Relaxed structures from a DFT study of interstitial N at the metastable form of the coincidence interface of C54 TiSi2(001) with N-terminated TiN(111)

They can include metastable forms and reference structures, such as a clean host or a free molecule. Learned potentials proposed many of the starting structures, and made any amorphous part.

A slab (N77Si80Ti97, net moment 0.9 μB), relaxed in r2SCAN with the first 59 atoms held:
254
Lattice="11.873 4.1324 0 2.3153 12.3972 0 0 0 33.23" pbc="T T F"
Ti 6.681 12.847 12.448
Ti 1.513 0.639 12.522
Ti 5.979 2.877 12.541
Ti 7.616 5.262 12.514
Ti 4.733 5.464 12.549
Ti 12.098 7.407 12.549
Ti 9.21 7.651 12.517
Ti 6.356 7.856 12.505
Ti 3.435 8.077 12.505
Ti 7.928 10.238 12.548
Ti 5.11 10.427 12.481
Ti 3.102 3.053 12.57
Ti 10.534 5.026 12.566
Ti 1.791 5.681 12.616
Ti 10.799 10.035 12.579
Ti 2.23 10.663 12.608
Ti 12.423 12.433 12.615
Ti 9.538 12.677 12.582
Ti 11.206 15.053 12.567
N 4.486 2.087 13.59
N 1.609 2.26 13.645
N 10.602 6.675 13.614
N 7.726 6.929 13.596
N 1.984 7.333 13.628
N 6.113 4.529 13.705
N 6.452 9.472 13.668
N 5.291 12.108 13.702
N 9.004 4.4 13.827
N 9.258 9.31 13.815
N 3.703 9.65 13.781
N 10.833 11.763 13.75
N 7.948 11.984 13.769
N 2.391 12.278 13.806
N 9.711 14.342 13.759
N 12.093 9.033 13.856
N 12.606 14.183 13.867
N 3.217 4.712 14.22
N 4.814 7.095 14.188
Si 4.128 8.533 15.147
Ti 4.155 11.219 15.131
Si 6.618 12.36 15.052
Ti 9.077 11.016 15.167
Si 8.97 5.514 15.3
Ti 6.744 7.011 15.324
Ti 11.276 15.274 15.314
Si 1.839 1.852 15.378
Ti 4.311 2.91 15.352
Si 6.627 4.293 15.409
Si 4.253 5.746 15.351
Ti 11.431 7.12 15.373
Si 9.136 8.355 15.383
Si 6.536 9.832 15.397
Si 11.361 12.067 15.446
Si 13.204 13.62 15.448
Si 9.004 14.188 15.393
Si 11.645 4.557 15.455
Ti 1.834 7.019 15.526
Si 11.561 9.672 15.485
Si 1.997 4.238 15.583
N 4.492 2.131 6.512
N 1.606 2.35 6.52
N 8.991 4.295 6.523
N 6.107 4.516 6.523
N 3.222 4.738 6.53
N 10.604 6.695 6.522
N 7.722 6.906 6.512
N 4.834 7.121 6.518
N 1.954 7.342 6.543
N 12.217 9.093 6.538
N 9.342 9.304 6.518
N 6.456 9.517 6.503
N 3.566 9.732 6.517
N 10.96 11.694 6.539
N 8.079 11.915 6.509
N 5.188 12.133 6.5
N 2.307 12.348 6.519
N 12.568 14.083 6.536
N 9.697 14.304 6.526
Ti 2.987 1.401 7.331
Ti 11.981 5.747 7.349
Ti 9.1 5.964 7.343
Ti 6.218 6.186 7.342
Ti 7.836 8.576 7.332
Ti 4.951 8.792 7.333
Ti 9.45 10.969 7.347
Ti 6.569 11.188 7.317
Ti 3.688 11.401 7.332
Ti 8.185 13.583 7.337
Ti 7.484 3.576 7.351
Ti 4.6 3.794 7.351
Ti 1.721 4.011 7.361
Ti 3.334 6.402 7.363
Ti 10.717 8.356 7.354
Ti 2.071 9.008 7.37
Ti 12.329 10.752 7.383
Ti 11.067 13.358 7.368
Ti 12.682 15.75 7.355
N 1.493 0.676 8.874
N 5.998 2.849 8.875
N 3.106 3.077 8.881
N 10.494 5.024 8.886
N 7.62 5.236 8.879
N 4.72 5.457 8.894
N 1.838 5.677 8.906
N 12.101 7.426 8.886
N 9.222 7.636 8.881
N 6.335 7.842 8.867
N 3.453 8.063 8.886
N 10.834 10.031 8.911
N 7.962 10.245 8.867
N 5.07 10.464 8.858
N 2.19 10.673 8.89
N 12.447 12.419 8.912
N 9.579 12.639 8.891
N 6.693 12.862 8.865
N 11.199 15.027 8.9
Ti 4.495 2.157 10.019
Ti 1.605 2.348 10.043
Ti 9 4.295 10.035
Ti 10.61 6.686 10.038
Ti 7.712 6.893 10.024
Ti 4.83 7.116 10.023
Ti 9.339 9.3 10.03
Ti 6.451 9.513 10.016
Ti 3.571 9.724 10.036
Ti 8.079 11.912 10.008
Ti 5.183 12.124 9.986
Ti 9.697 14.315 10.037
Ti 6.108 4.52 10.07
Ti 3.227 4.74 10.069
Ti 1.956 7.326 10.096
Ti 12.222 9.088 10.065
Ti 10.96 11.697 10.091
Ti 2.311 12.333 10.059
Ti 12.584 14.076 10.069
N 6.578 11.177 11.228
N 2.993 1.411 11.26
N 7.504 3.575 11.299
N 4.599 3.806 11.309
N 1.727 4.014 11.32
N 12.001 5.738 11.29
N 9.12 5.966 11.294
N 6.207 6.178 11.291
N 3.331 6.391 11.328
N 10.718 8.375 11.299
N 7.827 8.576 11.267
N 4.96 8.772 11.255
N 2.068 9.005 11.328
N 9.433 10.984 11.323
N 3.706 11.385 11.295
N 11.064 13.375 11.332
N 8.193 13.595 11.264
N 12.706 15.745 11.328
N 12.322 10.753 11.353
Ti 3.023 9.06 17.386
Ti 7.817 9.073 17.435
Si 7.787 11.812 17.412
Ti 10.165 13.191 17.426
Ti 5.474 13.253 17.379
Si 7.786 3.54 17.534
Ti 5.461 4.99 17.477
Ti 10.212 4.959 17.464
Si 7.914 6.377 17.549
Si 5.427 7.717 17.482
Si 10.208 10.426 17.539
Si 5.45 10.582 17.467
Si 3.003 11.787 17.465
Si 12.567 14.674 17.523
Si 5.503 2.244 17.574
Si 0.788 2.272 17.624
Si 3.119 3.594 17.599
Si 3.148 6.328 17.563
Si 10.182 7.668 17.587
Ti 12.629 9.088 17.655
Si 12.505 11.751 17.703
Si 5.422 3.578 19.646
Si 10.154 3.599 19.642
Si 5.519 6.382 19.622
Si 3.036 7.719 19.631
Si 7.832 7.697 19.642
Ti 5.445 9.116 19.584
Si 3.115 10.467 19.581
Si 7.856 10.498 19.579
Si 10.165 11.81 19.634
Si 5.379 11.856 19.587
Ti 7.803 13.204 19.64
Si 10.23 14.58 19.618
Ti 0.71 0.795 19.657
Si 3.102 2.197 19.652
Ti 7.839 4.948 19.661
Ti 3.099 4.976 19.712
Si 10.24 6.345 19.672
Ti 10.224 9.083 19.708
Ti 12.57 13.242 19.685
Si 0.686 3.54 19.75
Si 12.633 10.474 19.783
Ti 6.676 2.86 21.713
Ti 4.274 7.007 21.744
Si 6.659 8.437 21.697
Si 4.236 9.788 21.748
Ti 6.599 11.172 21.723
Ti 13.738 15.26 21.678
Si 4.256 1.54 21.767
Si 4.311 4.27 21.844
Si 9.066 4.259 21.782
Si 6.613 5.615 21.779
Si 11.369 5.652 21.803
Ti 9.013 7.004 21.843
Si 1.907 8.383 21.839
Si 8.967 9.8 21.783
Ti 11.355 11.144 21.845
Si 4.263 12.542 21.793
Si 9.046 12.543 21.793
Si 11.315 13.846 21.832
Ti 1.922 2.884 21.856
Si 1.889 5.598 21.921
Si 11.411 8.438 21.899
Si 11.511 4.192 23.745
Si 6.699 4.11 23.847
Si 4.264 8.389 23.765
Si 8.926 8.525 23.83
Si 6.756 9.772 23.816
Si 13.67 14.026 23.84
Si 4.527 5.708 23.889
Ti 6.695 7.099 23.907
Si 6.607 12.585 23.85
Si 8.796 13.894 23.892
Si 1.884 1.418 23.976
Ti 4.27 2.933 24.034
Si 11.58 9.749 24.037
Ti 4.301 11.131 23.981
Ti 8.965 11.142 24.013
Si 11.593 12.419 24.026
Ti 11.384 15.282 23.957
Si 1.733 4.203 24.091
Ti 1.997 7.025 24.074
Ti 11.312 7.032 24.056
Si 8.999 5.565 24.169
N 7.777 6.465 25.498
Si 3.18 5.165 25.714
Si 3.031 9.043 25.693
Si 10.022 12.842 25.681
Si 5.484 9.009 25.761
Si 10.037 9.195 25.755
Ti 6.106 5.289 25.925
Si 6.638 11.134 25.864
Si 1.142 2.424 25.997
Ti 10.974 4.939 25.962
Ti 5.634 13.487 26.037
Ti 12.375 13.939 26.02
Ti 6.676 2.708 26.125
Si 9.373 6.864 26.238
Si 8.808 3.877 26.465
Si 4.325 3.363 26.717

A slab (N76Si80Ti97, net moment 0.7 μB), relaxed in r2SCAN with the first 59 atoms held:
253
Lattice="11.873 4.1324 0 2.3153 12.3972 0 0 0 33.23" pbc="T T F"
Ti 6.681 12.847 12.448
Ti 1.513 0.639 12.522
Ti 5.979 2.877 12.541
Ti 7.616 5.262 12.514
Ti 4.733 5.464 12.549
Ti 12.098 7.407 12.549
Ti 9.21 7.651 12.517
Ti 6.356 7.856 12.505
Ti 3.435 8.077 12.505
Ti 7.928 10.238 12.548
Ti 5.11 10.427 12.481
Ti 3.102 3.053 12.57
Ti 10.534 5.026 12.566
Ti 1.791 5.681 12.616
Ti 10.799 10.035 12.579
Ti 2.23 10.663 12.608
Ti 12.423 12.433 12.615
Ti 9.538 12.677 12.582
Ti 11.206 15.053 12.567
N 4.486 2.087 13.59
N 1.609 2.26 13.645
N 10.602 6.675 13.614
N 7.726 6.929 13.596
N 1.984 7.333 13.628
N 6.113 4.529 13.705
N 6.452 9.472 13.668
N 5.291 12.108 13.702
N 9.004 4.4 13.827
N 9.258 9.31 13.815
N 3.703 9.65 13.781
N 10.833 11.763 13.75
N 7.948 11.984 13.769
N 2.391 12.278 13.806
N 9.711 14.342 13.759
N 12.093 9.033 13.856
N 12.606 14.183 13.867
N 3.217 4.712 14.22
N 4.814 7.095 14.188
Si 4.128 8.533 15.147
Ti 4.155 11.219 15.131
Si 6.618 12.36 15.052
Ti 9.077 11.016 15.167
Si 8.97 5.514 15.3
Ti 6.744 7.011 15.324
Ti 11.276 15.274 15.314
Si 1.839 1.852 15.378
Ti 4.311 2.91 15.352
Si 6.627 4.293 15.409
Si 4.253 5.746 15.351
Ti 11.431 7.12 15.373
Si 9.136 8.355 15.383
Si 6.536 9.832 15.397
Si 11.361 12.067 15.446
Si 13.204 13.62 15.448
Si 9.004 14.188 15.393
Si 11.645 4.557 15.455
Ti 1.834 7.019 15.526
Si 11.561 9.672 15.485
Si 1.997 4.238 15.583
N 4.492 2.131 6.512
N 1.606 2.35 6.52
N 8.991 4.295 6.523
N 6.107 4.516 6.523
N 3.222 4.738 6.531
N 10.604 6.695 6.522
N 7.722 6.906 6.512
N 4.834 7.121 6.518
N 1.954 7.342 6.543
N 12.217 9.093 6.538
N 9.342 9.304 6.518
N 6.456 9.517 6.503
N 3.566 9.732 6.517
N 10.96 11.694 6.539
N 8.079 11.915 6.509
N 5.188 12.133 6.5
N 2.306 12.348 6.519
N 12.568 14.083 6.536
N 9.697 14.304 6.526
Ti 2.987 1.401 7.331
Ti 11.981 5.747 7.349
Ti 9.1 5.964 7.343
Ti 6.218 6.186 7.342
Ti 7.836 8.576 7.332
Ti 4.951 8.792 7.333
Ti 9.45 10.969 7.347
Ti 6.569 11.188 7.317
Ti 3.688 11.401 7.332
Ti 8.185 13.583 7.337
Ti 7.484 3.576 7.351
Ti 4.6 3.795 7.351
Ti 1.721 4.011 7.361
Ti 3.334 6.402 7.363
Ti 10.717 8.356 7.354
Ti 2.071 9.008 7.37
Ti 12.329 10.752 7.383
Ti 11.067 13.358 7.368
Ti 12.682 15.75 7.356
N 1.493 0.676 8.874
N 5.998 2.849 8.876
N 3.105 3.077 8.881
N 10.495 5.024 8.886
N 7.62 5.236 8.88
N 4.72 5.457 8.894
N 1.838 5.677 8.906
N 12.101 7.426 8.885
N 9.222 7.636 8.881
N 6.335 7.842 8.867
N 3.453 8.063 8.886
N 10.834 10.031 8.911
N 7.962 10.245 8.867
N 5.07 10.464 8.858
N 2.19 10.673 8.89
N 12.447 12.419 8.912
N 9.58 12.639 8.891
N 6.693 12.863 8.865
N 11.199 15.027 8.9
Ti 4.495 2.157 10.019
Ti 1.605 2.348 10.042
Ti 9 4.295 10.035
Ti 10.609 6.686 10.038
Ti 7.711 6.892 10.024
Ti 4.83 7.116 10.024
Ti 9.339 9.3 10.03
Ti 6.451 9.513 10.016
Ti 3.571 9.724 10.036
Ti 8.079 11.912 10.008
Ti 5.183 12.124 9.986
Ti 9.698 14.315 10.037
Ti 6.108 4.52 10.07
Ti 3.228 4.74 10.069
Ti 1.956 7.326 10.095
Ti 12.222 9.088 10.065
Ti 10.96 11.697 10.091
Ti 2.311 12.333 10.059
Ti 12.584 14.076 10.069
N 6.578 11.177 11.228
N 2.993 1.411 11.26
N 7.504 3.576 11.299
N 4.599 3.806 11.309
N 1.728 4.014 11.32
N 12.001 5.738 11.29
N 9.12 5.966 11.294
N 6.207 6.177 11.291
N 3.331 6.391 11.328
N 10.719 8.376 11.299
N 7.827 8.577 11.268
N 4.96 8.772 11.256
N 2.069 9.005 11.328
N 9.433 10.984 11.322
N 3.706 11.385 11.295
N 11.063 13.375 11.332
N 8.192 13.595 11.264
N 12.706 15.745 11.328
N 12.322 10.753 11.353
Ti 3.022 9.066 17.392
Ti 7.818 9.076 17.425
Si 7.784 11.808 17.42
Ti 10.165 13.193 17.434
Ti 5.476 13.251 17.377
Si 7.787 3.536 17.539
Ti 5.46 4.99 17.482
Ti 10.212 4.951 17.46
Si 7.912 6.375 17.541
Si 5.425 7.723 17.483
Si 10.206 10.432 17.536
Si 5.453 10.58 17.473
Si 3.003 11.785 17.47
Si 12.57 14.672 17.527
Si 5.504 2.244 17.577
Si 0.785 2.267 17.618
Si 3.118 3.592 17.596
Si 3.146 6.333 17.566
Si 10.188 7.665 17.578
Ti 12.629 9.09 17.651
Si 12.507 11.76 17.701
Si 3.129 2.191 19.645
Si 10.165 3.583 19.645
Si 10.258 6.326 19.646
Si 5.502 6.383 19.628
Si 3.023 7.727 19.635
Si 7.811 7.708 19.611
Ti 5.434 9.118 19.597
Si 3.104 10.478 19.605
Si 7.868 10.486 19.585
Si 10.16 11.806 19.646
Si 5.384 11.854 19.591
Ti 7.806 13.201 19.645
Si 10.216 14.587 19.637
Ti 0.728 0.79 19.658
Si 0.692 3.542 19.732
Si 5.432 3.571 19.655
Ti 3.096 4.974 19.709
Ti 7.838 4.953 19.656
Ti 10.207 9.078 19.695
Ti 12.556 13.248 19.689
Si 12.598 10.485 19.769
Ti 4.251 7.022 21.75
Ti 9.031 7.036 21.744
Si 6.66 8.408 21.71
Ti 6.616 11.146 21.713
Ti 13.747 15.308 21.734
Si 4.282 1.53 21.777
Ti 1.934 2.896 21.824
Ti 6.682 2.891 21.761
Si 4.316 4.265 21.843
Si 9.064 4.279 21.77
Si 6.598 5.631 21.771
Si 11.405 5.624 21.785
Si 1.908 8.429 21.837
Si 11.407 8.438 21.845
Si 8.956 9.745 21.827
Si 4.236 9.81 21.761
Si 4.277 12.545 21.821
Si 9.046 12.526 21.802
Si 11.309 13.861 21.84
Si 1.882 5.651 21.872
Ti 11.353 11.148 21.867
Si 4.234 8.41 23.776
Si 6.784 9.738 23.813
Si 6.649 12.514 23.836
Si 2.034 1.512 23.91
Si 11.317 4.236 23.922
Si 1.769 4.356 23.92
Si 4.391 5.668 23.878
Si 8.98 5.668 23.87
Ti 11.376 6.985 23.898
Ti 6.573 7.062 23.917
Si 8.847 8.356 23.92
Si 8.789 13.868 23.874
Si 13.631 14.044 23.862
Ti 4.282 2.928 24.046
Si 6.733 4.282 23.956
Ti 4.304 11.149 24
Ti 8.994 11.108 24.045
Si 11.588 12.491 24.031
Ti 11.313 15.313 23.955
Ti 1.953 7.059 24.052
Si 11.48 9.672 24.055
Si 3.04 5.089 25.739
Si 3.001 9.062 25.709
Si 10.044 12.905 25.689
Si 0.855 0.53 25.768
Si 10.229 8.442 25.78
Si 5.498 8.955 25.754
Si 8.082 6.622 25.913
Si 6.716 11.053 25.866
Ti 5.702 5.237 26.016
Ti 10.349 5.56 25.986
Ti 5.633 13.339 25.997
Ti 12.322 14.177 26.041
Ti 6.488 2.67 26.107
Si 8.409 4.097 26.445
Si 4.137 3.247 26.743

A slab (N77Si80Ti97, net moment 1.4 μB), relaxed in r2SCAN with the first 59 atoms held:
254
Lattice="11.873 4.1324 0 2.3153 12.3972 0 0 0 33.23" pbc="T T F"
Ti 6.681 12.847 12.448
Ti 1.513 0.639 12.522
Ti 5.979 2.877 12.541
Ti 7.616 5.262 12.514
Ti 4.733 5.464 12.549
Ti 12.098 7.407 12.549
Ti 9.21 7.651 12.517
Ti 6.356 7.856 12.505
Ti 3.435 8.077 12.505
Ti 7.928 10.238 12.548
Ti 5.11 10.427 12.481
Ti 3.102 3.053 12.57
Ti 10.534 5.026 12.566
Ti 1.791 5.681 12.616
Ti 10.799 10.035 12.579
Ti 2.23 10.663 12.608
Ti 12.423 12.433 12.615
Ti 9.538 12.677 12.582
Ti 11.206 15.053 12.567
N 4.486 2.087 13.59
N 1.609 2.26 13.645
N 10.602 6.675 13.614
N 7.726 6.929 13.596
N 1.984 7.333 13.628
N 6.113 4.529 13.705
N 6.452 9.472 13.668
N 5.291 12.108 13.702
N 9.004 4.4 13.827
N 9.258 9.31 13.815
N 3.703 9.65 13.781
N 10.833 11.763 13.75
N 7.948 11.984 13.769
N 2.391 12.278 13.806
N 9.711 14.342 13.759
N 12.093 9.033 13.856
N 12.606 14.183 13.867
N 3.217 4.712 14.22
N 4.814 7.095 14.188
Si 4.128 8.533 15.147
Ti 4.155 11.219 15.131
Si 6.618 12.36 15.052
Ti 9.077 11.016 15.167
Si 8.97 5.514 15.3
Ti 6.744 7.011 15.324
Ti 11.276 15.274 15.314
Si 1.839 1.852 15.378
Ti 4.311 2.91 15.352
Si 6.627 4.293 15.409
Si 4.253 5.746 15.351
Ti 11.431 7.12 15.373
Si 9.136 8.355 15.383
Si 6.536 9.832 15.397
Si 11.361 12.067 15.446
Si 13.204 13.62 15.448
Si 9.004 14.188 15.393
Si 11.645 4.557 15.455
Ti 1.834 7.019 15.526
Si 11.561 9.672 15.485
Si 1.997 4.238 15.583
N 12.567 14.077 4.373
N 12.561 14.064 5.465
N 4.495 2.127 6.499
N 1.607 2.348 6.504
N 6.125 4.501 6.525
N 3.225 4.736 6.515
N 10.605 6.693 6.508
N 7.722 6.902 6.498
N 4.835 7.118 6.506
N 12.221 9.11 6.537
N 9.346 9.306 6.503
N 6.452 9.517 6.488
N 8.08 11.915 6.498
N 5.17 12.123 6.502
N 9.041 4.248 6.566
N 1.949 7.404 6.582
N 3.497 9.707 6.56
N 10.979 11.761 6.58
N 9.765 14.272 6.569
N 14.125 16.438 6.56
Ti 2.986 1.397 7.329
Ti 4.606 3.789 7.349
Ti 11.989 5.76 7.34
Ti 9.097 5.978 7.336
Ti 6.221 6.177 7.341
Ti 7.838 8.575 7.325
Ti 4.967 8.786 7.326
Ti 9.443 10.959 7.34
Ti 6.564 11.188 7.317
Ti 8.174 13.581 7.332
Ti 7.497 3.566 7.375
Ti 1.723 4.012 7.358
Ti 3.344 6.385 7.356
Ti 10.723 8.36 7.351
Ti 12.332 10.761 7.402
Ti 3.674 11.393 7.353
Ti 2.176 8.932 7.598
Ti 10.962 13.307 7.596
Ti 12.692 15.879 7.593
N 6.326 7.846 8.844
N 7.97 10.246 8.846
N 6.703 12.865 8.843
N 1.496 0.671 8.867
N 6 2.851 8.869
N 3.107 3.076 8.864
N 10.495 5.014 8.851
N 7.615 5.234 8.872
N 4.713 5.463 8.871
N 1.835 5.676 8.899
N 12.101 7.415 8.862
N 9.219 7.627 8.857
N 3.445 8.065 8.855
N 10.837 10.027 8.902
N 5.072 10.467 8.851
N 2.173 10.663 8.877
N 12.45 12.433 8.906
N 9.588 12.639 8.858
N 11.216 15.013 8.888
Ti 4.496 2.16 10.02
Ti 1.607 2.346 10.042
Ti 10.604 6.657 10.028
Ti 7.708 6.891 10.023
Ti 4.821 7.126 10.02
Ti 9.339 9.293 10.028
Ti 6.455 9.517 10.013
Ti 8.097 11.921 10.008
Ti 5.193 12.127 9.984
Ti 8.974 4.284 10.075
Ti 6.098 4.524 10.066
Ti 3.224 4.737 10.069
Ti 1.939 7.315 10.127
Ti 12.222 9.074 10.058
Ti 3.577 9.753 10.077
Ti 10.971 11.678 10.127
Ti 2.336 12.316 10.092
Ti 12.586 14.074 10.122
Ti 9.701 14.344 10.077
N 6.586 11.179 11.223
N 2.996 1.412 11.255
N 7.494 3.583 11.318
N 4.596 3.808 11.306
N 1.726 4.008 11.314
N 12 5.742 11.291
N 9.119 5.973 11.296
N 6.199 6.182 11.284
N 3.331 6.388 11.332
N 10.719 8.364 11.29
N 7.826 8.576 11.259
N 4.967 8.771 11.257
N 2.071 9.002 11.34
N 9.432 10.978 11.323
N 3.719 11.39 11.31
N 11.061 13.373 11.342
N 8.188 13.592 11.266
N 12.707 15.747 11.338
N 12.322 10.736 11.367
Ti 3.023 9.059 17.381
Ti 7.815 9.075 17.433
Si 7.787 11.818 17.415
Ti 10.167 13.202 17.437
Ti 5.475 13.251 17.372
Si 7.786 3.54 17.55
Ti 5.463 4.986 17.496
Ti 10.212 4.957 17.458
Si 5.425 7.711 17.492
Si 10.204 10.435 17.532
Si 5.45 10.573 17.468
Si 3.003 11.778 17.457
Si 12.567 14.672 17.521
Si 5.506 2.246 17.585
Si 0.789 2.278 17.61
Si 3.118 3.587 17.601
Si 3.147 6.326 17.568
Si 7.909 6.377 17.554
Si 10.187 7.668 17.575
Ti 12.628 9.09 17.646
Si 12.509 11.762 17.693
Ti 0.723 0.795 19.624
Si 3.136 2.184 19.649
Si 10.154 3.592 19.63
Si 10.238 6.336 19.645
Si 3.043 7.726 19.627
Si 7.807 7.707 19.637
Ti 5.451 9.111 19.598
Si 3.117 10.461 19.577
Si 7.848 10.496 19.578
Si 10.155 11.819 19.627
Si 5.391 11.855 19.575
Si 0.7 3.546 19.732
Si 5.447 3.555 19.692
Ti 3.111 4.965 19.718
Ti 7.833 4.954 19.677
Si 5.514 6.378 19.652
Ti 10.212 9.084 19.69
Ti 7.795 13.205 19.651
Ti 12.556 13.246 19.68
Si 10.201 14.597 19.663
Si 12.612 10.48 19.754
Si 4.218 9.765 21.722
Ti 6.602 11.152 21.716
Si 4.273 12.543 21.738
Ti 13.749 15.282 21.677
Si 4.263 1.497 21.831
Ti 1.926 2.877 21.819
Ti 6.695 2.909 21.845
Si 9.089 4.285 21.778
Si 1.876 5.649 21.837
Si 6.59 5.61 21.831
Si 11.399 5.678 21.751
Ti 4.242 7.006 21.767
Ti 9.036 7.045 21.773
Si 1.908 8.395 21.82
Si 6.666 8.431 21.764
Si 8.956 9.792 21.772
Ti 11.355 11.162 21.827
Si 9.036 12.544 21.781
Si 11.329 13.861 21.836
Si 4.321 4.247 21.877
Si 11.399 8.454 21.86
Si 11.437 4.244 23.728
Si 4.412 8.393 23.821
Si 13.658 14.01 23.818
Si 1.739 4.315 23.897
Si 9.093 5.604 23.933
Si 4.371 5.663 23.898
Ti 6.691 7.036 23.94
Si 8.814 8.509 23.879
Si 6.626 9.78 23.95
Ti 4.226 11.155 23.889
Si 6.592 12.441 23.89
Si 8.697 13.768 23.892
Ti 11.379 15.287 23.937
Si 1.788 1.365 23.979
Ti 1.978 7.037 24.025
Ti 11.332 7.089 23.977
Si 11.572 9.789 23.994
Ti 8.998 11.135 23.953
Si 11.598 12.451 24.012
Ti 4.139 2.895 24.096
Si 6.885 4.475 24.113
Si 3.226 9.296 25.689
Si 10.063 9.309 25.716
Si 10.034 12.884 25.668
Si 2.907 5.067 25.823
Si 1.558 2.771 25.945
Ti 10.938 5.187 25.885
Si 9.178 7.058 25.895
Ti 6.612 2.775 25.971
Si 5.595 10.526 26.015
Ti 5.575 13.201 25.998
Ti 12.413 13.95 25.998
Ti 5.497 5.233 26.092
Si 5.389 7.974 26.055
Si 8.779 3.959 26.36
Si 4.176 3.118 26.733
